Relaxed structures: amorphous Si38Ge30Te32

A learned potential made each cell by melting and quenching, and DFT then relaxed it at 0 K.

A cell of the glass, with its volume free (30 Ge, 38 Si and 32 Te atoms), relaxed in r2SCAN+rVV10:
100
Lattice="13.9952 0 0 0 13.9952 0 0 0 13.9952" pbc="T T T"
Ge 0.836 7.466 0.443
Si 4.652 8.94 0.47
Ge 1.511 5.116 0.71
Si 1.496 11.186 0.844
Te 7.832 6.645 0.892
Si 11.654 12.293 1.145
Te 4.117 4.964 1.172
Si 2.425 9.084 1.183
Si 5.492 1.537 1.509
Si 7.8 1.128 1.553
Te 1.83 1.793 1.603
Te 10.682 10.066 1.815
Si 4.423 13.469 1.843
Si 13.323 1.66 1.945
Te 8.137 12.718 2.131
Si 10.635 4.217 2.367
Te 5.839 9.369 2.61
Ge 12.871 13.421 2.849
Ge 1.051 12.252 2.914
Si 0.58 4.971 3.016
Te 13.735 7.467 2.996
Ge 9.107 2.481 3.081
Si 2.572 0.02 3.215
Ge 5.803 12.026 3.205
Ge 12.704 3.473 3.349
Si 1.999 8.687 3.445
Te 10.473 6.51 3.528
Ge 5.368 2.304 3.782
Te 3.687 7.021 4.281
Te 6.807 5.841 4.445
Si 7.364 3.422 4.467
Si 1.41 10.652 4.667
Si 2.169 4.994 4.762
Te 5.977 0.051 5.243
Si 10.012 1.47 5.158
Ge 3.472 2.988 5.173
Ge 12.604 13.011 5.288
Si 2.223 0.882 5.399
Ge 12.23 2.469 5.535
Ge 9.04 6.219 5.735
Te 13.153 10.482 5.781
Te 10.084 13.034 5.809
Si 13.916 0.858 6.238
Te 3.457 11.007 6.164
Ge 8.252 2.506 6.51
Si 3.79 13.509 6.517
Te 12.778 6.247 6.661
Ge 1.225 5.39 6.963
Te 9.129 8.529 7.023
Te 5.014 3.722 7.207
Si 11.783 4.037 7.277
Si 9.473 4.394 7.3
Te 2.113 7.845 7.28
Si 6.368 1.571 7.858
Te 5.43 7.564 8.105
Si 4.815 13.806 8.639
Te 6.379 11.776 8.747
Te 13.958 1.028 8.755
Si 7.796 7.38 8.883
Te 0.257 8.953 9.019
Ge 2.404 4.494 9.099
Te 9.666 0.84 9.234
Si 8.901 5.391 9.34
Ge 12.632 3.325 9.432
Si 7.452 1.921 9.932
Te 2.697 12.542 9.934
Te 3.696 2.39 10.048
Ge 4.207 6.009 9.975
Te 11.157 6.24 10.128
Ge 4.452 10.385 10.121
Te 12.678 11.549 10.384
Ge 0.427 4.659 10.549
Ge 0.487 7.131 10.837
Si 11.035 2.186 10.852
Ge 7.806 4.066 10.999
Te 7.521 8.428 11.182
Ge 5.563 4.787 11.796
Te 2.893 7.553 11.759
Te 6.604 0.475 11.876
Te 8.99 11.675 12.142
Ge 13.869 13.199 12.098
Si 2.248 13.764 12.122
Si 12.127 0.801 12.347
Si 2.709 2.088 12.381
Si 9.519 3.154 12.43
Si 12.374 10.04 12.447
Ge 13.126 7.803 12.736
Ge 0.802 3.595 12.816
Ge 11.136 6.306 12.767
Te 5.146 10.946 12.904
Si 9.183 7.712 13.022
Si 10.202 9.835 13.323
Si 8.594 1.21 13.377
Ge 10.362 13.522 13.422
Ge 4.805 2.858 13.475
Ge 5.502 6.741 13.55
Si 12.771 2.537 13.793
Si 13.445 11.572 13.809
Ge 3.266 12.513 13.909
Si 10.995 4.169 13.971

A cell of the glass, with its volume free (30 Ge, 38 Si and 32 Te atoms), relaxed in r2SCAN+rVV10:
100
Lattice="13.9633 0 0 0 13.9633 0 0 0 13.9633" pbc="T T T"
Ge 4.774 10.722 0.43
Ge 9.67 7.595 0.522
Te 12.281 3.79 0.665
Te 7.205 6.794 0.821
Te 4.121 4.669 1.082
Si 1.601 4.913 1.346
Si 8.891 13.469 1.463
Te 5.079 0.939 1.562
Si 13.053 7.909 1.71
Te 3.065 12.134 1.842
Te 8.302 3.258 1.864
Te 13.271 10.438 1.95
Si 8.804 11.12 1.858
Si 2.762 8.215 2.149
Ge 6.509 10.519 2.127
Te 0.995 0.814 2.224
Te 11.147 0.179 2.266
Si 10.771 2.705 2.34
Si 0.265 3.193 2.27
Si 7.369 0.921 2.563
Si 10.897 7.697 2.602
Ge 0.938 6.762 2.708
Si 1.739 10.202 2.72
Si 6.618 8.28 2.823
Si 9.943 9.707 3.473
Ge 4.86 5.169 3.586
Ge 4.474 7.617 3.7
Ge 7.29 4.721 4.151
Ge 11.322 3.73 4.412
Si 10.671 6.079 4.355
Te 5.47 11.42 4.364
Si 13.733 3.702 4.541
Si 8.172 8.551 4.513
Ge 2.03 0.689 4.829
Si 0.51 5.933 4.949
Te 7.002 0.679 5.034
Te 3.68 3.245 4.957
Ge 1.585 9.959 5.089
Te 12.845 12.736 5.063
Ge 11.101 10.772 5.312
Si 8.578 6.422 5.363
Ge 12.446 6.919 5.741
Si 7.739 3 5.776
Si 3.479 8.431 5.757
Ge 13.044 9.285 5.822
Si 7.044 10.049 5.865
Ge 1.699 12.256 5.994
Si 0.372 2.021 6.076
Si 10.057 2.747 6.195
Si 2.199 6.569 6.514
Te 8.974 11.488 6.83
Ge 12.659 0.552 7.072
Si 3.069 4.477 7.096
Si 5.285 9.111 7.215
Te 4.171 13.092 7.197
Si 8.233 6.523 7.719
Ge 10.306 0.783 7.756
Si 6.838 3.31 7.946
Si 11.766 6.173 7.921
Ge 1.417 2.967 8.076
Ge 10.613 4.075 8.067
Si 13.598 9.567 8.103
Ge 0.971 11.478 8.223
Si 5.02 4.783 8.326
Ge 6.01 7.092 8.434
Ge 1.056 7.638 8.377
Si 2.364 0.819 8.51
Te 10.135 8.037 8.635
Si 4.788 10.982 8.585
Ge 0.215 13.675 8.876
Si 8.5 4.558 8.951
Te 6.757 1.059 9.12
Te 13.692 5.645 9.462
Si 2.763 10.71 9.616
Te 11.659 2.341 9.695
Si 12.184 9.427 9.941
Te 10.805 11.638 10.195
Te 6.615 11.411 10.341
Te 2.498 8.336 10.444
Si 2.965 0.573 10.71
Te 4.252 4.168 10.728
Ge 5.068 1.635 11.036
Te 6.419 7.65 10.956
Si 2.982 12.249 11.329
Ge 13.706 13.77 11.321
Te 8.497 4.112 11.407
Ge 13.521 9.498 11.938
Ge 11.366 13.479 12.142
Ge 6.276 5.321 12.234
Te 1.312 1.708 12.258
Te 10.976 6.661 12.437
Ge 5.101 12.123 12.39
Te 0.977 11.783 12.812
Te 1.002 5.684 12.927
Ge 11.666 11.062 12.87
Te 8.501 0.192 13.002
Ge 5.903 0.432 13.093
Si 13.21 7.508 13.357
Te 9.205 10.076 13.498
Te 3.657 8.436 13.765

A cell of the glass, with its volume free (30 Ge, 38 Si and 32 Te atoms), relaxed in r2SCAN+rVV10:
100
Lattice="13.9426 0 0 0 13.9426 0 0 0 13.9426" pbc="T T T"
Si 12.852 0.283 0.147
Si 11.107 10.989 0.097
Si 11.652 8.736 0.227
Ge 7.36 9.771 0.246
Si 6.79 5.518 0.297
Te 3.315 10.355 0.902
Si 7.215 1.339 1.126
Si 0.8 6.403 1.096
Ge 10.041 7.222 1.056
Ge 13.767 8.575 1.217
Si 10.841 0.41 1.316
Ge 11.084 5.042 1.44
Si 3.159 6.347 1.605
Te 0.645 13.32 1.81
Te 5.946 13.256 2.03
Si 10.788 12.171 2.119
Ge 6.56 4.871 2.592
Te 13.411 4.999 2.698
Ge 3.507 8.442 2.716
Ge 7.651 9.775 2.72
Si 7.747 2.836 2.872
Te 3.987 4.525 3.134
Ge 9.917 3.825 3.245
Si 9.29 8.017 3.151
Si 12.877 12.036 3.217
Ge 13.384 9.652 3.382
Te 11.235 1.599 3.529
Ge 8.992 11.637 3.674
Si 5.589 8.989 3.855
Ge 8.027 6.216 4.187
Ge 1.718 9.255 4.326
Ge 7.238 13.244 4.304
Si 11.252 8.763 4.362
Ge 7.363 1.669 4.95
Te 2.568 11.633 4.935
Te 0.976 2.907 5.125
Te 4.723 1.576 5.289
Te 5.982 7.116 5.499
Si 10.228 10.571 5.452
Te 13.203 13.134 5.538
Si 9.654 5.007 5.561
Ge 4.776 10.417 5.576
Te 11.802 6.623 5.754
Si 6.033 12.312 6.193
Te 2.13 7.536 6.288
Ge 10.716 3.093 6.71
Ge 13.135 2.047 6.889
Ge 11.198 12.188 6.888
Si 8.68 1.701 6.958
Te 8.531 9.421 6.986
Ge 2.761 2.435 7.131
Ge 4.333 13.648 7.288
Si 3.847 9.104 7.413
Te 3.65 4.922 7.537
Si 7.594 11.715 7.766
Ge 9.286 13.465 7.838
Te 8.566 5.705 8.11
Te 13.707 9.354 8.13
Ge 11.805 7.521 8.318
Te 7.125 2.609 8.784
Si 11.895 10.989 8.817
Si 10.35 4.1 8.881
Te 0.218 3.904 9.044
Te 5.306 7.74 9.032
Ge 10.219 9.32 9.066
Te 3.117 10.905 9.101
Si 5.638 0.609 9.232
Si 12.172 5.407 9.543
Te 13.928 0.051 9.632
Ge 6.948 11.099 9.984
Si 9.958 13.93 10.127
Te 4.219 4.443 10.226
Te 3.614 1.772 10.383
Si 10.352 2.308 10.433
Si 4.984 9.814 10.439
Si 11.912 12.684 10.453
Ge 12.814 2.192 10.622
Si 8.691 9.695 10.871
Si 6.537 13.229 11.015
Te 7.95 7.299 11.309
Te 1.87 7.67 11.573
Te 11.9 8.209 11.739
Si 12.428 5.731 11.867
Te 0.935 11.643 11.963
Si 8.626 13.354 12.042
Ge 7.295 4.125 12.261
Si 9.488 2.965 12.543
Te 4.634 12.738 12.567
Si 12.552 12.342 12.692
Si 0.667 5.785 12.79
Ge 9.042 11.068 12.822
Ge 5.178 10.15 12.926
Ge 13.257 2.464 13.03
Te 1.709 3.494 13.216
Te 5.658 2.271 13.331
Si 11.424 4.069 13.25
Te 4.536 6.365 13.402
Ge 1.231 9.51 13.38
Si 9.13 0.979 13.767
Si 7.99 7.471 13.829

A cell of the glass, with its volume free (30 Ge, 38 Si and 32 Te atoms), relaxed in r2SCAN+rVV10:
100
Lattice="13.9848 0 0 0 13.9848 0 0 0 13.9848" pbc="T T T"
Si 5.179 6.936 0.063
Te 9.805 0.834 0.315
Ge 10.262 4.736 0.444
Ge 2.945 11.029 0.487
Si 8.941 8.614 0.632
Si 2.421 13.467 0.718
Ge 7.622 11.732 0.868
Te 11.978 10.811 1.021
Te 2.546 3.973 1.199
Si 3.134 6.498 1.216
Si 5.789 1.432 1.29
Te 0.103 0.323 1.364
Ge 10.449 6.969 1.463
Ge 6.668 8.161 1.512
Si 9.57 10.573 1.714
Ge 7.628 13.979 1.731
Si 6.707 3.528 1.917
Te 5.691 10.529 2.194
Ge 9.112 3.693 2.411
Te 12.544 7.902 2.73
Te 3.887 0.645 2.81
Te 1.566 10.478 2.88
Ge 9.095 6.057 3.233
Ge 13.441 12.161 3.269
Te 13.344 3.886 3.634
Ge 6.826 6.751 3.569
Te 3.212 7.175 3.616
Te 10.78 13.815 3.652
Ge 3.516 4.478 3.909
Si 5.942 4.531 3.908
Si 8.28 13.867 4.073
Te 9.623 9.905 4.173
Si 12.504 6.137 4.521
Ge 9.781 3.377 4.874
Si 10.314 5.693 5.197
Te 1.093 13.94 5.184
Ge 8.142 11.731 5.294
Ge 2.057 11.311 5.438
Ge 7.369 3.514 5.605
Ge 4.669 0.257 5.701
Si 7.007 1.128 5.665
Ge 0.545 4.121 5.946
Te 6.777 7.889 5.919
Te 5.5 11.501 5.918
Te 13.533 10.461 6.067
Ge 11.225 13.661 6.237
Te 3.035 3.397 6.254
Te 0.197 6.721 6.307
Si 11.122 2.021 6.483
Si 8.875 6.653 6.754
Ge 13.462 12.93 6.957
Si 9.34 12.528 7.274
Si 8.021 0.431 7.683
Si 7.686 4.857 7.652
Te 13.1 2.914 7.762
Te 10.499 7.905 8.277
Ge 9.799 1.824 8.434
Te 3.686 6.165 8.455
Ge 5.442 11.658 8.692
Te 4.725 1.833 9.044
Si 6.02 5.567 9.138
Te 7.363 9.602 9.068
Si 9.17 3.934 9.22
Te 2.07 9.473 9.397
Ge 6.437 13.863 9.372
Ge 13.981 13.143 9.47
Ge 10.139 12.004 9.582
Ge 10.333 5.88 9.939
Te 0.21 5.665 10.029
Te 12.511 10.98 9.975
Si 10.356 0.354 10.249
Si 3.706 11.158 10.286
Si 6.013 3.594 10.45
Si 6.725 7.42 10.462
Si 3.348 7.61 10.527
Te 12.687 0.973 10.904
Ge 2.14 12.866 11.004
Si 8.701 10.638 11.078
Si 8.225 3.292 11.25
Si 8.718 6.797 11.447
Si 12.173 5.874 11.455
Te 1.599 2.452 11.554
Ge 6.816 13.918 11.81
Si 8.868 1.124 11.938
Ge 1.931 6.311 11.862
Si 5.109 8.178 11.989
Si 9.551 8.761 12.341
Te 12.061 8.234 12.409
Ge 4.815 10.575 12.407
Si 5.043 3.609 12.5
Si 7.038 11.614 12.482
Si 2.915 0.568 12.633
Si 2.852 4.257 12.693
Te 0.818 11.294 12.68
Si 8.394 4.986 12.889
Si 5.143 1.288 12.976
Te 12.374 3.986 13.132
Ge 12.641 12.972 13.342
Si 6.326 4.875 13.977
Te 1.225 7.629 13.979

A cell of the glass, with its volume free (30 Ge, 38 Si and 32 Te atoms), relaxed in r2SCAN+rVV10:
100
Lattice="13.9519 0 0 0 13.9519 0 0 0 13.9519" pbc="T T T"
Si 7.774 12.335 0.47
Ge 9.932 1.479 0.678
Te 8.102 7.322 0.726
Te 12.734 9.29 0.815
Ge 5.74 8.713 0.869
Si 1.727 12.041 0.954
Ge 5.127 2.502 1.189
Te 9.826 4.062 1.284
Ge 12.112 0.468 1.437
Ge 12.695 5.035 1.354
Te 1.442 6.186 1.495
Te 3.072 9.994 1.651
Ge 8.475 0.023 2.064
Te 1.938 2.623 2.112
Si 0.976 8.605 2.079
Te 6.37 11.042 2.062
Ge 13.226 2.692 2.203
Te 4.96 5.32 2.348
Ge 0.423 13.051 2.596
Si 6.55 1.348 2.793
Si 7.214 6.229 2.843
Ge 10.612 13.258 3.173
Si 1.985 0.576 3.527
Si 8.677 4.512 3.473
Te 11.474 7.095 3.577
Ge 11.166 10.857 3.758
Te 4.611 0.096 4.178
Si 13.517 11.503 4.216
Si 0.654 9.42 4.303
Ge 7.503 2.706 4.504
Te 12.807 2.578 4.96
Te 7.447 7.532 5.028
Ge 9.655 6.026 5.121
Ge 10.894 0.735 5.193
Te 0.773 5.744 5.312
Si 13.236 7.806 5.265
Si 0.823 0.961 5.511
Te 3.325 6.907 5.545
Te 5.575 3.982 5.698
Te 8.06 11.748 5.742
Si 2.458 9.235 5.851
Te 4.619 10.565 5.874
Si 10.56 11.325 6.121
Ge 8.854 1.656 6.222
Si 4.523 1.793 6.177
Si 13.908 12.791 6.178
Si 11.714 13.199 6.885
Te 2.23 2.475 6.977
Si 7.747 13.73 7.26
Ge 12.177 7.94 7.374
Te 10.567 5.652 7.547
Ge 3.949 12.362 7.775
Ge 5.501 0.423 7.867
Si 9.385 3.287 7.854
Ge 1.447 12.009 7.896
Si 10.992 9.917 7.952
Si 1.741 9.533 8.057
Te 8.581 9.026 8.554
Si 0.136 7.988 8.766
Te 5.242 7.331 8.922
Si 11.101 0.004 9.012
Te 11.542 2.493 8.983
Ge 3.618 5.008 9.112
Te 7.366 3.864 9.292
Te 0.949 5.653 9.329
Si 8.843 13.294 9.281
Si 3.58 9.171 9.509
Si 6.193 1.707 9.894
Si 4.289 11.356 9.908
Si 0.805 13.124 9.903
Si 8.196 11.157 10.04
Te 1.282 1.621 10.185
Ge 11.7 10.574 10.213
Ge 12.466 12.856 10.627
Ge 13.451 8.99 10.799
Si 8.926 8.075 11.014
Si 7.879 0.513 11.074
Si 6.174 11.245 11.226
Ge 2.486 12.169 11.293
Ge 6.62 7.172 11.395
Te 10.627 6.265 11.507
Si 9.72 10.228 11.528
Si 4.996 2.311 11.814
Te 3.505 4.379 11.847
Si 1.23 10.233 11.838
Te 9.867 1.771 12.044
Te 3.164 8.468 11.996
Si 5.734 9.223 12.42
Ge 0.926 5.792 12.568
Ge 12.819 7.389 12.561
Si 6.623 13.132 12.556
Ge 0.766 1.018 12.719
Te 13.339 3.508 12.969
Ge 12.8 13.332 13.066
Te 6.863 3.468 13.263
Si 2.687 13.507 13.31
Ge 4.833 0.546 13.474
Ge 5.571 5.882 13.582
Si 0.052 11.208 13.579
Te 9.964 11.216 13.834

A cell of the glass, with its volume free (30 Ge, 38 Si and 32 Te atoms), relaxed in r2SCAN+rVV10:
100
Lattice="13.8675 0 0 0 13.8675 0 0 0 13.8675" pbc="T T T"
Te 2.947 9.687 0.14
Te 6.54 9.199 0.35
Si 3.499 5.701 0.545
Si 8.515 7.555 0.622
Ge 11.611 4.197 0.808
Si 10.867 10.525 1.227
Si 13.625 12.995 1.22
Ge 3.491 3.333 1.343
Si 1.176 2.644 1.555
Ge 7.836 5.456 1.569
Ge 13.237 10.699 1.581
Te 9.531 12.685 1.599
Ge 11.647 0.443 1.676
Si 3.188 7.816 1.756
Te 4.596 12.77 1.82
Ge 6.64 0.891 2.084
Ge 9.85 8.61 2.235
Ge 13.657 6.55 2.28
Si 9.777 4.377 2.371
Ge 5.373 8.158 2.641
Si 13.856 4.234 2.802
Te 1.047 0.511 2.994
Si 4.996 2.504 3.061
Si 1.411 7.967 3.248
Te 8.947 2.169 3.411
Si 6.416 6.103 3.39
Ge 11.592 7.313 3.355
Si 0.278 9.972 3.626
Te 6.354 10.272 3.924
Ge 11.416 1.04 4.141
Ge 4.162 0.499 4.182
Si 8.634 9.13 4.199
Si 12.238 3.365 4.314
Si 10.812 5.234 4.256
Te 2.433 11.011 4.362
Te 2.039 4.583 4.59
Ge 5.572 4.185 4.69
Si 12.392 9.007 4.863
Ge 7.738 7.11 5.079
Si 1.697 6.98 5.314
Te 10.435 10.577 5.304
Te 6.541 13.605 5.492
Ge 7.774 3.416 5.557
Si 9.141 5.387 5.828
Ge 2.294 13.359 5.772
Te 13.449 7.627 6.741
Te 12.874 3.708 6.828
Te 3.631 7.865 6.811
Ge 4.211 4.703 6.884
Te 13.493 12.772 6.899
Si 7.563 1.45 6.975
Ge 6.408 7.654 7.096
Te 3.15 2.14 7.181
Te 9.991 0.649 7.278
Ge 1.217 10.495 7.481
Te 6.924 10.169 7.567
Te 3.65 11.9 7.727
Te 9.803 6.381 8.023
Ge 10.618 2.995 8.558
Te 1.569 5.469 8.688
Si 12.884 2.147 8.909
Ge 5.891 4.569 8.873
Si 7.471 6.421 8.957
Te 10.937 10.103 8.962
Si 13.204 13.698 9.198
Si 3.975 1.475 9.416
Te 6.611 1.905 9.452
Si 8.473 9.981 9.532
Ge 10.744 12.757 9.487
Si 3.227 13.179 9.88
Si 0.049 3.934 10.089
Te 7.995 12.417 10.144
Te 0.696 10.377 10.178
Te 4.081 8.558 10.435
Te 12.273 5.785 10.504
Si 2.825 6.374 10.718
Si 0.979 12.824 10.684
Ge 8.042 7.908 10.776
Si 4.534 4.834 10.879
Ge 3.428 2.789 11.352
Te 8.683 4.336 11.595
Te 10.49 0.861 11.819
Te 4.679 12.339 11.78
Si 1.24 3.559 12.005
Ge 5.967 7.745 12.059
Si 9.728 7.668 12.507
Ge 10.784 5.479 12.646
Te 10.749 10.038 12.571
Si 1.783 5.756 12.764
Si 5.359 5.582 12.908
Ge 8.202 13.598 12.874
Ge 0.995 13.597 13.059
Ge 0.352 9.799 13.27
Si 4.326 1.93 13.381
Si 0.207 2 13.377
Ge 6.717 1.789 13.561
Si 7.092 4.175 13.584
Te 13.593 7.118 13.559
Si 3.393 13.682 13.619
Si 11.73 2.01 13.716
